Relaxed surfaces of YHoLi2Te4 (P3m1)

Miller indices refer to the conventional cell with roughly a = 4.3 Å, c = 14.8 Å. A slab's termination, or an adsorbate's site, needn't be the most stable one. Unless it was free, the lattice is the bulk crystal's, which may come from another functional.

A (0001) slab (2 Ho, 4 Li, 8 Te and 2 Y atoms), relaxed in r2SCAN+rVV10 with the first 8 atoms held:
16
Lattice="4.3643 0 0 0 7.5592 0 0 0 30.248" pbc="T T F"
Y 0 0 12.047
Y 2.182 3.78 12.047
Te 0 2.52 13.92
Te 2.182 6.299 13.92
Li 2.182 1.26 15.146
Li 0 5.039 15.146
Te 2.182 1.26 17.856
Te 0 5.039 17.856
Li 2.182 3.713 8.971
Te 0 5.023 10.198
Te 2.182 1.273 10.289
Ho 0 0.021 19.546
Ho 2.182 3.758 19.565
Te 0 2.493 21.32
Te 2.182 6.32 21.353
Li 0 4.991 22.271

A (11-20) slab (5 Ho, 10 Li, 20 Te and 5 Y atoms), relaxed in r2SCAN+rVV10:
40
Lattice="7.5592 0 0 0 14.908 0 0 0 24.0686" pbc="T T F"
Te 5.232 5.918 7.411
Te 5.226 13.352 7.381
Te 2.435 1.686 7.595
Te 2.423 9.113 7.616
Ho 0.083 7.39 8.04
Li 4.545 10.827 8.047
Y 0.088 14.843 7.989
Li 4.552 3.391 8.065
Ho 3.859 7.333 9.69
Y 3.862 14.788 9.68
Li 1.341 2.874 9.805
Li 1.337 10.322 9.819
Te 6.304 1.829 9.869
Te 1.363 5.611 9.933
Te 6.297 9.27 9.886
Te 1.359 13.056 9.914
Te 2.584 1.687 12.034
Li 4.991 3.043 12.034
Te 5.063 5.741 12.034
Ho 0.038 7.344 12.034
Te 2.577 9.119 12.034
Li 4.965 10.491 12.034
Te 5.062 13.184 12.034
Y 0.043 14.804 12.034
Te 1.363 5.611 14.136
Te 6.304 1.829 14.2
Te 6.297 9.27 14.183
Li 1.337 10.322 14.25
Te 1.359 13.056 14.155
Li 1.341 2.874 14.264
Ho 3.859 7.333 14.378
Y 3.862 14.788 14.389
Li 4.552 3.391 16.004
Ho 0.083 7.39 16.028
Li 4.545 10.827 16.021
Y 0.088 14.843 16.08
Te 2.435 1.686 16.474
Te 2.423 9.113 16.453
Te 5.232 5.918 16.658
Te 5.226 13.352 16.687

A (0001) slab (1 Ho, 2 Li, 4 Te and 1 Y atoms), relaxed in r2SCAN+rVV10 with the first 4 atoms held:
8
Lattice="4.3643 0 0 -2.1822 3.7796 0 0 0 27.5381" pbc="T T F"
Te 0 2.52 11.16
Li 2.182 1.26 12.392
Te 2.182 1.26 15.101
Y 0 0 16.769
Te 2.182 1.26 7.639
Ho 0 0 9.245
Te 0 2.52 18.758
Li 2.182 1.26 19.558

A (01-14) slab (4 Ho, 8 Li, 16 Te and 4 Y atoms), relaxed in r2SCAN+rVV10 with the first 16 atoms held:
32
Lattice="4.3643 0 0 0 21.2325 0 0 0 24.0536" pbc="T T F"
Te 0 4.86 10.324
Li 2.182 6.618 10.336
Te 0 15.457 10.344
Li 2.182 17.219 10.351
Y 2.182 2.648 10.773
Ho 2.182 13.262 10.775
Te 0 0.58 11.076
Te 0 11.212 11.06
Te 2.182 7.551 12.978
Li 0 9.309 12.989
Te 2.182 18.148 12.998
Li 0 19.91 13.005
Y 0 5.339 13.427
Ho 0 15.953 13.429
Te 2.182 3.271 13.73
Te 2.182 13.903 13.714
Te 2.182 1.994 7.667
Te 2.182 12.623 7.688
Li 0 3.619 7.821
Li 0 14.249 7.831
Te 2.182 8.413 8.202
Te 2.182 18.974 8.193
Ho 0 10.381 8.269
Y 0 20.967 8.26
Li 2.182 1.104 15.371
Li 2.182 11.764 15.379
Te 0 10.174 15.779
Te 0 20.742 15.794
Y 2.182 8.006 15.902
Ho 2.182 18.59 15.891
Te 0 6 16.399
Te 0 16.603 16.382

A (01-13) slab (4 Ho, 8 Li, 16 Te and 4 Y atoms), relaxed in r2SCAN+rVV10 with the first 16 atoms held:
32
Lattice="4.3643 0 0 -2.1822 18.7302 0 0 0 26.1129" pbc="T T F"
Te 0 10.403 10.678
Te 0 6.1 10.786
Ho 2.182 8.17 10.794
Li 2.182 12.147 10.935
Te 2.182 2.204 12.166
Te 0 16.591 12.304
Y 2.182 18.681 12.297
Li 0 3.943 12.426
Te 2.182 12.691 13.687
Te 2.182 8.388 13.794
Ho 0 10.458 13.803
Li 0 14.435 13.944
Te 0 4.493 15.174
Te 0 0.149 15.312
Y 2.182 2.239 15.305
Li 2.182 6.231 15.435
Te 2.182 3.881 7.474
Te 2.182 8.093 7.678
Ho 0 5.774 7.874
Li 0 9.693 7.977
Li 2.182 1.597 9.052
Te 2.182 14.193 9.1
Te 2.182 18.48 9.176
Y 0 16.2 9.384
Ho 2.182 12.812 16.599
Li 2.182 16.568 16.629
Te 0 14.89 16.849
Te 0 10.758 16.884
Li 0 8.242 17.897
Y 0 4.524 18.126
Te 2.182 6.707 18.305
Te 2.182 2.486 18.367

A (01-12) slab (4 Ho, 8 Li, 16 Te and 4 Y atoms), relaxed in r2SCAN+rVV10 with the first 16 atoms held:
32
Lattice="4.3643 0 0 0 16.715 0 0 0 26.6884" pbc="T T F"
Te 2.182 7.975 11.041
Te 0 16.312 11.051
Y 2.182 1.655 11.421
Ho 0 10.009 11.422
Te 0 3.895 11.697
Te 2.182 12.227 11.71
Li 2.182 5.558 12.267
Li 0 13.896 12.276
Te 2.182 1.306 14.422
Te 0 9.684 14.412
Y 0 3.364 14.792
Ho 2.182 11.719 14.793
Te 2.182 5.604 15.068
Te 0 13.936 15.081
Li 0 7.267 15.638
Li 2.182 15.605 15.647
Te 0 6.519 7.314
Te 2.182 14.842 7.288
Ho 2.182 8.301 8.109
Y 0 16.645 8.087
Te 2.182 2.208 8.392
Li 0 4.026 8.391
Te 0 10.559 8.415
Li 2.182 12.376 8.416
Te 2.182 11.54 17.933
Te 0 3.171 17.954
Y 2.182 5.24 17.976
Ho 0 13.589 17.959
Li 0 0.517 18.186
Li 2.182 8.894 18.172
Te 0 7.297 18.544
Te 2.182 15.621 18.546
